Relaxed structures: amorphous Si65Ba23Ca12 oxide

A learned potential made each cell by melting and quenching, and DFT then relaxed it at 0 K.

A cell of the glass, with its volume free (Ba9Ca5O64Si25), relaxed in r2SCAN+rVV10:
103
Lattice="11.6333 0 0 0 11.6333 0 0 0 11.6333" pbc="T T T"
O 11.488 1.861 0.019
Si 3.12 0.765 0.123
Si 6.983 8 0.07
O 10.875 10.97 0.646
O 2.769 2.211 0.73
Ba 8.697 5.116 0.687
Si 0.365 0.446 0.8
Si 1.213 6.248 0.913
O 4.193 11.519 0.913
O 5.963 2.723 0.993
O 2.023 7.614 1.011
Ca 3.421 9.352 0.966
O 1.954 4.85 1.189
O 7.779 10.759 1.172
O 7.969 8.152 1.38
Ca 4.062 3.923 1.495
O 11.493 6.447 1.908
Ba 0.116 9.128 2.196
Si 7.957 9.578 2.19
O 0.8 0.779 2.298
Ba 6.237 0.705 2.434
Ca 1.001 3.006 2.551
O 10.589 4.073 2.587
O 7.597 4.554 2.952
O 9.302 9.73 3.142
O 2.657 9.783 3.106
Si 11.005 5.509 3.189
O 6.684 9.433 3.269
O 3.094 3.157 3.607
O 5.028 4.886 3.603
Si 6.601 5.269 3.929
O 8.551 0.566 4.037
O 0.763 5.221 4.055
O 9.945 6.214 4.128
O 6.739 6.891 4.1
O 1.923 7.593 4.281
O 4.497 8.264 4.261
Si 9.372 10.882 4.337
Ba 2.613 0.468 4.365
Si 6.09 8.362 4.356
Si 2.965 8.881 4.416
Ba 9.174 3.06 4.599
Si 3.867 4.171 4.559
O 10.962 11.152 4.694
O 0.096 2.088 4.786
O 5.095 0.532 5.031
Si 1.668 6.171 4.996
O 3.042 5.379 5.244
O 6.922 4.684 5.467
Si 11.337 0.824 5.635
O 8.887 10.01 5.638
O 4.613 3.453 5.803
O 6.59 8.813 5.849
O 2.742 9.678 5.778
O 6.8 2.156 6.343
Si 5.816 0.798 6.407
O 0.968 6.456 6.439
Ba 9.047 6.694 6.398
Si 6.084 3.651 6.459
Si 7.579 9.909 6.555
O 0.826 0.356 6.803
O 10.178 1.037 6.84
O 6.874 11.291 6.876
O 9.339 4.272 7.707
O 4.843 0.965 7.755
Si 11.258 0.503 8.018
O 6.158 4.039 7.963
Si 1.226 6.063 8.008
O 8.129 9.282 7.952
Ba 1.863 9.707 8.229
O 0.248 4.776 8.337
O 7.455 6.762 8.331
O 2.673 5.717 8.504
Ca 7.901 2.733 8.8
O 0.542 7.374 8.782
O 11.082 10.756 8.759
Si 10.334 4.683 8.875
Si 7.345 8.21 8.906
O 0.061 1.726 9.029
O 5.738 8.579 9.013
Ba 5.154 5.887 9.297
Si 4.97 0.812 9.383
O 10.038 6.149 9.57
O 5.613 11.009 9.749
O 9.311 1.153 10.011
O 6.019 1.876 9.982
O 3.525 1.006 10.113
O 10.319 3.626 10.144
Ba 2.038 3.616 10.236
Si 11.26 7.123 10.163
O 3.497 9.393 10.225
Si 5.066 9.547 10.156
Si 10.618 2.004 10.278
O 7.908 8.539 10.418
O 7.334 3.896 10.616
Ca 9.584 10.391 10.604
O 4.578 3.967 10.854
O 10.804 8.408 10.926
O 0.528 6.054 11.042
Si 5.982 3.157 11.078
O 6.526 6.505 11.577
O 5.666 9.023 11.63
O 1.714 11.525 11.618

A cell of the glass, with its volume free (Ba9Ca4O63Si25), relaxed in r2SCAN+rVV10:
101
Lattice="11.4547 0 0 0 11.4547 0 0 0 11.4547" pbc="T T T"
O 4.921 3.086 0.09
O 2.212 7.931 0.125
Si 6.105 8.464 0.062
Si 7.525 11.267 0.127
Ba 11.433 2.144 0.193
Si 9.016 7.822 0.234
O 9.267 6.233 0.584
O 0.201 4.937 0.877
O 4.185 5.251 1.221
Ba 0.518 9.641 1.429
Si 10.255 5.294 1.479
O 5.664 8.206 1.568
O 2.044 1.846 1.738
O 8.821 8.566 1.685
O 10.388 0.377 1.784
O 9.327 3.969 1.777
O 7.756 11.337 1.763
O 2.827 10.645 1.936
Ca 5.067 10.404 2.036
Si 2.878 0.719 2.477
Ba 2.029 4.246 2.539
Si 9.055 0.428 2.64
O 4.466 1.028 2.745
O 10.517 6.048 2.92
O 8.657 1.935 3.207
Si 9.584 3.246 3.256
Ba 5.253 6.315 3.265
Si 8.518 8.404 3.256
O 11.133 3.053 3.561
O 8.196 6.846 3.73
O 7.138 9.19 3.674
O 9.061 10.991 3.987
O 2.301 0.669 4.074
O 9.853 8.788 4.05
Si 9.501 5.936 4.197
O 9.039 4.379 4.348
O 5.723 3.885 4.536
O 3.075 5.718 4.506
O 4.928 9.836 4.635
Ca 4.732 1.847 4.743
O 0.048 10.758 4.659
Si 6.516 10.038 4.886
Si 1.552 11.105 5.046
O 6.752 0.225 5.124
Si 10.032 10.157 5.081
O 2.362 9.661 5.164
O 10.325 6.436 5.487
O 2.983 3.211 5.577
Si 3.118 4.822 5.825
Si 3.859 9.499 5.859
Si 5.979 4.269 6.048
Ba 0.185 3.082 6.081
O 7.204 5.288 6.292
O 7.199 9.696 6.334
O 9.342 11.254 6.343
O 10.333 9.068 6.369
O 1.567 0.46 6.489
O 4.12 8.086 6.499
Si 7.741 11.283 6.458
O 4.617 5.005 6.669
Si 10.186 7.488 6.766
O 6.112 2.855 6.928
O 3.883 10.785 6.896
O 2.019 5.197 6.969
Ca 1.904 7.6 7.12
O 8.682 7.192 7.307
Si 8.093 5.707 7.619
Si 2.406 11.047 7.632
O 7.204 0.603 7.744
O 9.32 4.607 7.72
O 11.287 7.218 7.871
O 1.563 9.76 7.969
Si 6.697 2.059 8.232
O 10.592 2.339 8.319
Ba 3.139 3.291 8.533
Ca 5.014 6.675 8.454
O 2.66 0.611 8.877
Si 9.508 3.386 8.851
O 7.112 5.766 8.855
O 7.913 2.807 8.953
Ba 10.559 10.292 9.007
O 2.897 7.36 9.104
O 5.414 1.901 9.226
O 4.658 5.006 9.929
Ba 0.638 6.193 10.157
O 3.361 9.865 10.156
O 9.782 3.991 10.297
Si 3.248 8.249 10.412
Si 2.7 11.309 10.387
O 4.932 7.957 10.504
O 8.761 11.137 10.633
Si 5.184 1.667 10.866
O 2.444 4.02 10.909
O 10.269 8.379 10.899
O 1.191 11.317 10.898
O 7.512 7.766 11.033
O 3.907 0.719 11.1
Ba 7.269 4.593 11.07
Si 3.958 4.468 11.291
O 6.614 1.17 11.372
O 6.339 10.099 11.423

A cell of the glass, with its volume free (Ba8Ca5O61Si24), relaxed in r2SCAN+rVV10:
98
Lattice="11.3713 0 0 0 11.3713 0 0 0 11.3713" pbc="T T T"
Ca 8.99 0.606 0.246
Si 8.139 8.213 0.188
Ba 4.186 1.042 0.311
Ca 0.216 6.55 0.26
O 1.55 1.257 0.409
O 7.941 4.968 0.402
Ca 1.617 10.351 0.528
Ba 3.844 5.555 0.701
O 9.668 8.097 0.717
O 5.585 10.177 0.831
O 3.933 8.033 0.889
O 1.365 3.818 1.004
O 10.576 10.623 1.01
O 5.511 3.165 1.176
O 7.132 7.925 1.384
O 10.21 3.895 1.47
Si 10.563 9.167 1.631
Si 8.732 4.451 1.727
O 0.639 8.482 1.653
Si 4.434 9.301 1.67
O 3.351 10.407 2.138
Si 0.286 4.171 2.228
O 7.897 3.215 2.38
O 0.413 5.757 2.384
Si 6.305 2.863 2.527
O 8.802 5.682 2.771
Si 6.498 7.694 2.828
O 5.955 6.14 2.854
O 6.185 1.304 2.957
O 5.309 8.769 3.038
O 3.317 5.023 3.172
O 9.985 9.097 3.179
O 8.098 10.988 3.44
O 0.425 3.245 3.52
Ba 2.799 2.463 3.835
O 5.714 3.687 3.831
Ca 0.407 7.335 3.857
O 7.656 7.723 3.964
Si 5.945 5.239 4.227
Si 8.545 6.356 4.238
Si 9.347 10.25 4.153
Si 6.917 0.529 4.253
O 10.604 11.271 4.474
Si 3.234 5.746 4.587
O 2.473 7.143 4.746
O 7.415 5.362 4.978
O 9.897 6.479 5.04
O 5.776 11.091 5.029
O 1.776 0.421 5.117
Ba 3.617 9.699 5.078
O 4.831 5.884 5.213
O 7.712 1.495 5.264
Ba 9.962 2.674 5.442
O 8.919 9.602 5.542
O 2.705 4.521 5.563
Si 0.425 11.166 5.615
O 0.652 9.572 6.079
O 11.055 0.534 6.909
Si 2.271 4.525 7.141
Si 8.754 9.101 7.068
O 0.712 4.382 7.204
O 7.465 8.288 7.38
O 10.151 8.261 7.403
Ba 6.22 0.401 7.524
Si 0.27 8.896 7.54
Ba 10.027 5.577 7.636
O 4.063 10.264 7.593
O 3.184 3.341 7.801
O 2.949 5.891 7.797
O 8.968 10.531 7.932
O 9.703 2.957 8.047
Ba 5.826 6.443 7.993
O 1.264 7.766 7.997
Si 10.417 11.234 8.27
O 0.126 10.067 8.659
Si 2.459 7.03 8.861
O 3.755 8.033 8.962
O 7.691 4.947 9.125
Si 4.024 9.689 9.09
Si 3.961 3.303 9.234
O 4.974 2.047 9.261
O 10.254 0.821 9.527
Si 10.069 2.519 9.531
O 5.65 9.82 9.581
O 4.821 4.6 9.667
O 0.16 2.986 10.121
O 10.02 5.789 10.243
O 3.115 10.368 10.209
Si 8.438 5.658 10.345
O 1.936 6.503 10.253
O 2.809 3.104 10.414
Ca 6.72 3.176 10.383
O 7.799 7.19 10.377
O 8.916 2.621 10.645
O 6.816 0.614 10.751
Si 6.446 10.431 10.857
O 7.929 9.733 11.032
Si 1.384 2.709 11.141

A cell of the glass, with its volume free (Ba9Ca4O63Si25), relaxed in r2SCAN+rVV10:
101
Lattice="11.3147 0 0 0 11.3147 0 0 0 11.3147" pbc="T T T"
Ba 2.449 3.584 0.272
O 4.422 1.897 0.417
Si 9.759 11.13 0.401
Ba 6.664 9.355 0.544
Ba 2.46 10.288 0.492
O 8.802 4.648 0.707
O 9.569 9.631 0.922
Si 10.375 4.463 1.029
O 7.185 6.616 1.085
Si 3.749 6.727 1.167
O 3.958 8.292 1.314
Ba 6.596 2.849 1.452
O 10.198 0.83 1.575
O 10.967 5.901 1.592
O 2.283 6.089 1.651
O 1.823 1.639 1.882
O 4.833 5.767 1.968
O 10.354 3.399 2.263
O 7.249 11.197 2.335
Si 6.355 6.136 2.467
Si 0.936 6.156 2.623
Si 10.166 1.902 2.756
O 1.193 10.511 2.786
Si 1.375 0.755 3.111
O 6.974 4.888 3.232
O 6.267 7.569 3.263
O 0.768 7.541 3.362
O 8.726 1.824 3.528
Ba 9.947 8.923 3.513
Si 7.477 0.74 3.624
O 0.928 4.825 3.594
O 11.276 1.37 3.823
O 6.2 1.736 3.941
O 2.405 0.844 4.439
O 3.966 7.158 4.679
Si 5.441 7.739 4.679
Ba 2.339 9.185 4.684
O 5.389 9.361 5.049
O 7.835 11.28 5.017
Si 0.431 4.247 5.052
O 8.925 6.551 5.185
O 7.818 8.925 5.275
O 10.356 3.515 5.361
Ca 8.108 4.464 5.362
Si 5.708 1.853 5.521
O 4.202 2.552 5.47
O 1.714 3.262 5.47
Si 2.682 1.971 5.552
O 11.274 10.305 5.628
Si 6.705 10.197 5.706
O 6.31 6.927 5.822
O 5.585 0.295 6.002
Ca 10.076 1.042 5.999
O 0.676 5.56 6.002
Si 7.896 7.449 5.98
O 6.664 2.815 6.35
Ba 3.489 5.348 6.407
O 10.966 7.907 6.821
Si 10.848 9.515 6.949
O 2.542 1.283 7.021
O 9.31 10.01 7.157
Si 0.103 6.394 7.285
O 2.322 8.974 7.296
O 6.755 9.874 7.341
O 8.148 7.612 7.608
O 7.477 5.156 7.7
Ba 4.294 10.331 7.968
O 10.9 1.254 8.145
O 1.504 6.606 8.13
O 10.406 5.649 8.222
Si 8.109 10.088 8.257
O 8.063 0.409 8.448
O 0.12 9.962 8.411
Si 2.487 1.787 8.591
Ca 6.35 3.547 8.612
Si 7.563 6.457 8.603
Si 2.28 7.986 8.573
O 4.522 4.921 8.66
O 3.856 7.499 8.652
O 1.785 3.15 8.922
Ca 10.707 3.543 8.973
Si 0.218 0.126 9.076
O 4.071 1.668 9.069
O 6.157 6.947 9.35
O 1.817 0.472 9.362
O 8.617 2.788 9.446
Si 4.649 6.298 9.455
Si 8.009 1.367 9.738
O 8.239 9.357 9.652
O 8.433 6.315 10.028
O 1.771 8.518 9.996
O 6.407 1.641 10.055
Ba 10.499 7.966 10.283
Si 4.893 1.128 10.431
O 4.819 10.838 10.493
O 10.96 11.188 10.59
O 6.502 4.548 10.805
O 3.937 6.192 10.928
O 8.444 0.549 11.081
O 11.236 3.972 11.113
Si 7.67 5.52 11.245

A cell of the glass, with its volume free (Ba9Ca5O64Si25), relaxed in r2SCAN+rVV10:
103
Lattice="11.6781 0 0 0 11.6781 0 0 0 11.6781" pbc="T T T"
Ba 11.51 6.502 0.18
Si 8.386 3.762 0.439
O 3.417 0.645 0.466
Si 5.622 8.593 0.462
O 6.114 0.352 0.649
Si 4.87 1.34 0.616
O 11.55 10.982 0.574
O 5.595 6.93 0.676
Si 4.298 6.023 0.993
O 9.527 4.672 1.133
O 6.978 9.138 1.091
O 1.039 4.538 1.191
O 7.198 3.38 1.448
O 4.396 9.106 1.495
O 4.724 4.602 1.563
O 11.229 8.684 1.841
Si 10.787 10.235 1.849
Ca 1.901 0.021 1.913
O 9.225 10.49 1.959
O 3.356 6.832 2.062
O 4.991 2.097 2.213
Si 5.759 3.524 2.179
O 1.612 2.2 2.291
Si 0.946 3.643 2.525
Ba 8.65 7.978 2.569
Si 10.079 4.827 2.688
O 10.744 6.268 2.688
Si 3.867 8.231 2.777
Ba 6.921 11.344 2.942
O 11.045 3.586 3.03
O 11.595 10.971 3.112
O 8.687 4.883 3.511
O 2.632 9.026 3.489
O 6.06 4.15 3.661
O 1.842 4.33 3.759
O 3.073 11.538 3.838
Ca 0.398 7.653 3.871
O 5.033 7.989 3.884
O 7.614 1.674 4.315
Si 7.317 4.901 4.354
O 7.022 6.465 4.604
Ba 3.047 2.192 4.671
O 7.341 9.074 4.718
Si 2.705 10.241 4.7
Si 11.327 10.484 4.661
O 10.484 9.114 4.768
O 2.337 6.73 4.886
Si 1.582 5.329 5.037
Si 6.265 7.908 4.995
O 0.022 5.592 5.248
O 1.142 10.24 5.241
O 0.634 1.865 5.306
O 10.451 11.58 5.495
Si 8.042 2.42 5.617
O 7.704 4.077 5.693
Si 10.994 1.388 6.013
O 9.666 2.389 5.966
O 3.613 9.918 5.962
O 2.371 4.52 6.328
Ca 8.817 9.814 6.395
Ca 3.467 7.742 6.546
O 5.745 7.798 6.5
O 7.174 2.028 6.948
Ba 9.96 4.991 7.016
O 11.281 1.129 7.617
Si 1.646 4.678 7.773
O 0.898 6.113 7.778
O 1.764 8.616 7.828
O 8.253 11.371 7.766
O 0.497 3.569 7.917
Si 7.663 1.087 8.199
O 8.591 8.637 8.415
Si 0.538 2.037 8.561
O 7.596 5.737 8.648
Si 0.937 7.537 8.6
Ca 6.342 7.648 8.684
Ba 2.85 10.824 8.729
O 2.048 1.636 8.822
O 4.207 6.769 8.763
O 8.822 2.099 8.926
O 11.063 7.751 8.997
O 2.663 4.695 9.065
O 6.419 1.045 9.208
Ba 5.844 3.533 9.215
O 10.039 4.968 9.634
Si 9.627 8.286 9.568
O 0.62 10.711 9.736
Si 3.141 6.163 9.756
Si 8.609 5.602 9.892
O 11.377 2.283 9.976
O 1.771 7.064 9.975
Si 9.815 1.845 10.179
O 9.913 0.247 10.448
O 8.933 7.131 10.544
O 5.486 8.918 10.565
O 10.057 9.444 10.639
Ba 7.463 10.768 10.702
Si 11.062 10.775 10.684
O 7.715 4.7 10.969
O 4.895 2.617 11.294
Ba 2.271 2.868 11.31
O 3.54 5.699 11.257
O 9.11 2.457 11.507

A cell of the glass, with its volume free (Ba9Ca4O63Si25), relaxed in r2SCAN+rVV10:
101
Lattice="11.5286 0 0 0 11.5286 0 0 0 11.5286" pbc="T T T"
O 9.344 1.235 -0.001
O 7.501 4.825 0.227
Ba 6.938 7.355 0.311
O 10.151 4.144 0.372
Si 10.306 0.099 0.473
O 0.333 0.672 0.552
O 0.372 6.566 0.658
Ba 2.654 4.575 1.028
Ba 7.131 0.524 1.334
O 2.696 1.053 1.339
Ca 3.667 9.213 1.362
O 10.321 8.452 1.506
O 7.76 9.356 1.596
O 5.036 5.825 1.749
O 1.544 8.746 1.698
Si 1.157 1.361 1.831
O 5.051 2.177 1.763
Si 0.284 7.813 1.756
O 9.824 10.995 1.914
Ca 6.398 3.935 2.033
O 0.893 2.897 2.054
Si 9.242 9.477 2.153
Si 4.08 1.013 2.321
O 4.666 11.043 2.316
O 0.768 0.377 3.049
O 8.074 2.796 3.106
Ba 10.339 4.085 3.075
O 0.051 6.982 3.141
Si 4.617 5.985 3.296
O 3.294 5.178 3.671
O 4.332 7.606 3.667
O 3.444 1.435 3.752
O 9.172 9.224 3.776
O 6.898 0.673 4.093
O 5.997 5.513 4.076
Si 7.508 2.087 4.469
Si 0.409 0.345 4.598
Si 0.368 6.957 4.724
O 1.884 7.527 4.936
O 11.024 1.629 4.96
Ba 6.091 10.07 5.041
O 11.249 10.449 4.961
O 6.444 3.186 5.131
Si 3.489 7.85 5.075
Si 10.051 9.377 5.101
O 8.382 5.083 5.207
O 0.15 5.456 5.188
Si 2.959 1.45 5.276
Si 6.829 4.773 5.299
O 1.762 0.3 5.479
O 10.822 7.989 5.492
O 3.671 9.332 5.569
O 8.597 1.904 5.699
O 2.451 2.814 5.822
Ca 2.325 4.913 5.803
O 4.164 0.778 6.167
O 4.015 6.719 6.187
Si 10.088 1.914 6.298
O 9.037 9.921 6.26
O 6.365 7.966 6.627
O 6.155 5.259 6.749
Si 5.472 6.752 7.042
O 10.298 0.554 7.249
O 10.482 3.169 7.164
Ba 9.861 5.639 7.2
Ba 1.672 9.528 7.155
O 1.117 6.784 7.515
Si 9.463 10.741 7.618
Si 4.479 1.058 7.706
O 6.083 0.848 7.811
O 4.038 2.512 8.256
O 2.28 4.541 8.299
O 10.426 9.694 8.383
O 8.246 11.161 8.551
O 3.751 11.447 8.648
O 5.073 6.587 8.661
Si 1.572 5.955 8.772
O 3.824 8.868 8.861
Si 6.833 0.168 9.126
Si 3.007 3.377 9.255
Ba 6.337 3.693 9.319
O 8.838 4.322 9.517
O 6.016 10.304 9.467
Si 4.397 10.218 9.593
O 1.08 10.399 9.57
O 0.269 5.554 9.745
Si 4.057 7.427 9.656
Ba 10.781 2.573 9.769
O 2.612 6.698 9.78
Si 11.228 9.669 9.83
O 1.873 2.441 9.88
O 11.366 8.093 10.132
O 6.786 1.244 10.272
O 3.955 4.061 10.347
Ca 2.234 0.398 10.658
Si 11.098 6.641 10.774
O 9.481 6.441 10.879
O 10.321 10.379 10.95
Si 8.976 4.809 11.063
O 4.613 7.764 11.103
O 3.862 10.483 11.055
